Relaxed structures: P63mc BeO(11-20) on Fm-3m Mg2Sn(110)

3 cells of BeO(11-20) on 2 of Mg2Sn(110), with [1-100] along [1-10]; the film is strained by +2.9% and +2.3% in the plane and −0.8% along its normal. The learned potential PET-MAD placed the film on the substrate, for up to three pairs of terminations. DFT then relaxed up to 6 Å on each side of the interface, with the rest of the substrate held and the rest of the film rigid, and the same atoms of each slab alone.

The interface (72 Be, 40 Mg, 72 O and 20 Sn atoms), relaxed in r2SCAN+rVV10:
204
Lattice="4.7641 0 0 0 13.4749 0 0 0 51.84" pbc="T T F"
Sn 2.385 3.37 6.763
Sn 2.385 10.107 6.763
Mg 0.003 1.825 7.047
Mg 0.003 4.908 7.049
Mg 0.003 8.563 7.047
Mg 0.003 11.646 7.049
Mg 2.383 1.732 9.231
Mg 2.385 5.004 9.228
Mg 2.383 8.47 9.231
Mg 2.385 11.741 9.228
Sn 4.763 0 9.258
Sn 4.763 6.738 9.258
Mg 0 1.684 11.654
Sn 2.382 3.369 11.654
Mg 0 5.053 11.654
Mg 0 8.422 11.654
Sn 2.382 10.106 11.654
Mg 0 11.79 11.654
Sn 0 0 14.036
Mg 2.382 1.684 14.036
Mg 2.382 5.053 14.036
Sn 0 6.737 14.036
Mg 2.382 8.422 14.036
Mg 2.382 11.79 14.036
Mg 0 1.684 16.418
Sn 2.382 3.369 16.418
Mg 0 5.053 16.418
Mg 0 8.422 16.418
Sn 2.382 10.106 16.418
Mg 0 11.79 16.418
Sn 0 0 18.8
Mg 2.382 1.684 18.8
Mg 2.382 5.053 18.8
Sn 0 6.737 18.8
Mg 2.382 8.422 18.8
Mg 2.382 11.79 18.8
Mg 0 1.684 21.182
Sn 2.382 3.369 21.182
Mg 0 5.053 21.182
Mg 0 8.422 21.182
Sn 2.382 10.106 21.182
Mg 0 11.79 21.182
Sn 0 0 23.564
Mg 2.382 1.684 23.564
Mg 2.382 5.053 23.564
Sn 0 6.737 23.564
Mg 2.382 8.422 23.564
Mg 2.382 11.79 23.564
Mg 0.061 1.656 25.948
Mg 4.702 5.09 25.945
Mg 4.699 8.393 25.948
Mg 0.059 11.828 25.945
Sn 2.384 3.369 26.038
Sn 2.377 10.107 26.038
Sn 0.319 0.021 28.332
Mg 2 5.142 28.299
Sn 4.44 6.758 28.332
Mg 2.759 11.879 28.302
Mg 2.837 1.697 28.4
Mg 1.922 8.433 28.398
O 3.085 2.49 30.562
O 1.648 4.718 30.579
O 1.665 9.229 30.563
O 3.102 11.456 30.579
Be 1.543 6.321 30.711
Be 3.205 13.059 30.713
Be 3.023 4.037 30.8
O 2.946 6.988 30.849
Be 1.726 10.775 30.799
O 1.804 0.25 30.851
Be 1.718 1.76 30.863
Be 3.03 8.497 30.865
Be 3.988 1.858 31.862
O 0.763 2.451 31.913
Be 0.774 4.135 31.858
O 3.967 4.664 31.91
Be 3.891 6.367 31.94
O 0.678 6.921 31.949
Be 0.762 8.595 31.862
O 3.986 9.188 31.914
Be 3.976 10.872 31.859
O 0.782 11.401 31.91
Be 0.857 13.104 31.941
O 4.071 0.184 31.95
O 3.161 2.42 33.245
O 1.581 4.674 33.248
O 1.588 9.157 33.244
O 3.168 11.411 33.248
O 1.615 0.18 33.333
Be 1.585 1.862 33.3
Be 3.162 4.114 33.28
Be 1.555 6.373 33.276
O 3.134 6.916 33.333
Be 3.163 8.599 33.3
Be 1.587 10.851 33.28
Be 3.193 13.11 33.276
O 3.982 0.179 34.611
Be 3.963 1.869 34.593
O 0.777 2.43 34.6
Be 0.786 4.121 34.589
O 3.969 4.664 34.598
Be 3.955 6.363 34.614
O 0.767 6.917 34.612
Be 0.786 8.606 34.593
O 3.972 9.168 34.6
Be 3.963 10.859 34.589
O 0.779 11.402 34.599
Be 0.794 13.1 34.614
O 1.589 0.179 35.934
Be 1.583 1.87 35.934
O 3.158 2.424 35.934
Be 3.169 4.116 35.934
O 1.589 4.67 35.934
Be 1.583 6.361 35.934
O 3.158 6.916 35.934
Be 3.169 8.607 35.934
O 1.589 9.162 35.934
Be 1.583 10.853 35.934
O 3.158 11.408 35.934
Be 3.169 13.099 35.934
O 3.971 0.179 37.267
Be 3.965 1.87 37.267
O 0.776 2.424 37.267
Be 0.787 4.116 37.267
O 3.971 4.67 37.267
Be 3.965 6.361 37.267
O 0.776 6.916 37.267
Be 0.787 8.607 37.267
O 3.971 9.162 37.267
Be 3.965 10.853 37.267
O 0.776 11.408 37.267
Be 0.787 13.099 37.267
O 1.589 0.179 38.6
Be 1.583 1.87 38.601
O 3.158 2.424 38.6
Be 3.169 4.116 38.6
O 1.589 4.67 38.6
Be 1.583 6.361 38.601
O 3.158 6.916 38.6
Be 3.169 8.607 38.6
O 1.589 9.162 38.6
Be 1.583 10.853 38.601
O 3.158 11.408 38.6
Be 3.169 13.099 38.6
O 3.971 0.179 39.934
Be 3.965 1.87 39.934
O 0.776 2.424 39.934
Be 0.787 4.116 39.934
O 3.971 4.67 39.934
Be 3.965 6.361 39.934
O 0.776 6.916 39.934
Be 0.787 8.607 39.934
O 3.971 9.162 39.934
Be 3.965 10.853 39.934
O 0.776 11.408 39.934
Be 0.787 13.099 39.934
O 1.589 0.179 41.267
Be 1.583 1.87 41.267
O 3.158 2.424 41.267
Be 3.169 4.116 41.267
O 1.589 4.67 41.267
Be 1.583 6.361 41.267
O 3.158 6.916 41.267
Be 3.169 8.607 41.267
O 1.589 9.162 41.267
Be 1.583 10.853 41.267
O 3.158 11.408 41.267
Be 3.169 13.099 41.267
O 3.969 0.177 42.588
Be 3.966 1.866 42.574
O 0.78 2.422 42.588
Be 0.783 4.111 42.574
O 3.969 4.669 42.588
Be 3.966 6.358 42.574
O 0.78 6.913 42.588
Be 0.783 8.603 42.574
O 3.969 9.16 42.588
Be 3.966 10.85 42.574
O 0.78 11.405 42.588
Be 0.783 13.095 42.574
O 1.593 0.18 43.952
Be 1.595 1.874 43.978
O 3.156 2.425 43.951
Be 3.153 4.119 43.977
O 1.593 4.671 43.952
Be 1.595 6.366 43.978
O 3.156 6.917 43.951
Be 3.153 8.611 43.977
O 1.593 9.163 43.952
Be 1.595 10.858 43.978
O 3.156 11.409 43.951
Be 3.153 13.102 43.977
Be 4.145 1.75 45.024
Be 0.603 3.996 45.025
Be 4.145 6.241 45.024
Be 0.603 8.487 45.025
Be 4.145 10.733 45.024
Be 0.603 12.979 45.025
O 4.019 0.232 45.197
O 0.728 2.478 45.199
O 4.019 4.724 45.197
O 0.728 6.97 45.199
O 4.019 9.215 45.197
O 0.728 11.462 45.199

The strained slab of P63mc BeO(11-20) alone (72 Be and 72 O atoms), relaxed in r2SCAN+rVV10:
144
Lattice="4.7641 0 0 0 13.4749 0 0 0 28" pbc="T T F"
O 1.635 0.253 6.732
O 3.104 2.499 6.732
O 1.635 4.745 6.732
O 3.104 6.991 6.732
O 1.635 9.236 6.732
O 3.104 11.482 6.732
Be 1.758 1.77 6.9
Be 2.981 4.016 6.9
Be 1.758 6.262 6.9
Be 2.981 8.508 6.9
Be 1.758 10.754 6.9
Be 2.981 12.999 6.9
Be 3.972 1.898 7.945
Be 0.767 4.144 7.945
Be 3.972 6.39 7.945
Be 0.767 8.636 7.945
Be 3.972 10.881 7.945
Be 0.767 13.127 7.945
O 3.969 0.202 7.976
O 0.769 2.447 7.976
O 3.969 4.693 7.976
O 0.769 6.939 7.976
O 3.969 9.185 7.976
O 0.769 11.431 7.976
O 1.582 0.199 9.343
O 3.157 2.445 9.343
O 1.582 4.691 9.343
O 3.157 6.937 9.343
O 1.583 9.182 9.343
O 3.157 11.428 9.343
Be 1.577 1.891 9.354
Be 3.162 4.137 9.354
Be 1.577 6.383 9.354
Be 3.162 8.629 9.354
Be 1.577 10.875 9.354
Be 3.162 13.12 9.354
O 3.969 0.202 10.667
Be 3.957 1.893 10.663
O 0.77 2.448 10.667
Be 0.782 4.139 10.663
O 3.969 4.693 10.667
Be 3.957 6.385 10.663
O 0.77 6.939 10.667
Be 0.782 8.631 10.663
O 3.969 9.185 10.667
Be 3.957 10.877 10.663
O 0.77 11.431 10.667
Be 0.782 13.122 10.663
O 1.584 0.2 11.996
Be 1.578 1.891 11.997
O 3.153 2.446 11.997
Be 3.164 4.137 11.997
O 1.584 4.692 11.996
Be 1.578 6.383 11.997
O 3.153 6.938 11.997
Be 3.164 8.629 11.997
O 1.584 9.184 11.996
Be 1.578 10.874 11.997
O 3.153 11.429 11.997
Be 3.164 13.12 11.997
O 3.966 0.2 13.33
Be 3.96 1.891 13.33
O 0.771 2.446 13.33
Be 0.782 4.137 13.33
O 3.966 4.692 13.33
Be 3.96 6.383 13.33
O 0.771 6.938 13.33
Be 0.782 8.629 13.33
O 3.966 9.184 13.33
Be 3.96 10.874 13.33
O 0.771 11.429 13.33
Be 0.782 13.12 13.33
O 1.584 0.2 14.663
Be 1.578 1.891 14.663
O 3.153 2.446 14.663
Be 3.164 4.137 14.663
O 1.584 4.692 14.663
Be 1.578 6.383 14.663
O 3.153 6.938 14.663
Be 3.164 8.629 14.663
O 1.584 9.184 14.663
Be 1.578 10.874 14.663
O 3.153 11.429 14.663
Be 3.164 13.12 14.663
O 3.966 0.2 15.996
Be 3.96 1.891 15.997
O 0.771 2.446 15.996
Be 0.782 4.137 15.996
O 3.966 4.692 15.996
Be 3.96 6.383 15.997
O 0.771 6.938 15.996
Be 0.782 8.629 15.996
O 3.966 9.184 15.996
Be 3.96 10.874 15.997
O 0.771 11.429 15.996
Be 0.782 13.12 15.996
O 1.584 0.2 17.33
Be 1.578 1.891 17.33
O 3.153 2.446 17.33
Be 3.164 4.137 17.33
O 1.584 4.692 17.33
Be 1.578 6.383 17.33
O 3.153 6.938 17.33
Be 3.164 8.629 17.33
O 1.584 9.184 17.33
Be 1.578 10.874 17.33
O 3.153 11.429 17.33
Be 3.164 13.12 17.33
Be 3.961 1.888 18.636
Be 0.778 4.133 18.636
Be 3.961 6.38 18.636
Be 0.778 8.625 18.636
Be 3.961 10.871 18.636
Be 0.778 13.116 18.636
O 3.964 0.199 18.651
O 0.775 2.443 18.651
O 3.964 4.69 18.651
O 0.775 6.935 18.651
O 3.964 9.182 18.651
O 0.775 11.426 18.651
O 1.587 0.202 20.014
Be 1.589 1.896 20.04
O 3.151 2.447 20.014
Be 3.148 4.141 20.04
O 1.587 4.693 20.014
Be 1.589 6.388 20.04
O 3.151 6.939 20.014
Be 3.148 8.633 20.04
O 1.587 9.185 20.014
Be 1.589 10.879 20.04
O 3.151 11.43 20.014
Be 3.148 13.124 20.04
Be 4.14 1.771 21.087
Be 0.598 4.017 21.088
Be 4.14 6.263 21.087
Be 0.598 8.509 21.088
Be 4.14 10.755 21.087
Be 0.598 13.001 21.088
O 4.014 0.253 21.259
O 0.723 2.5 21.262
O 4.014 4.745 21.259
O 0.723 6.992 21.262
O 4.014 9.237 21.259
O 0.723 11.483 21.262
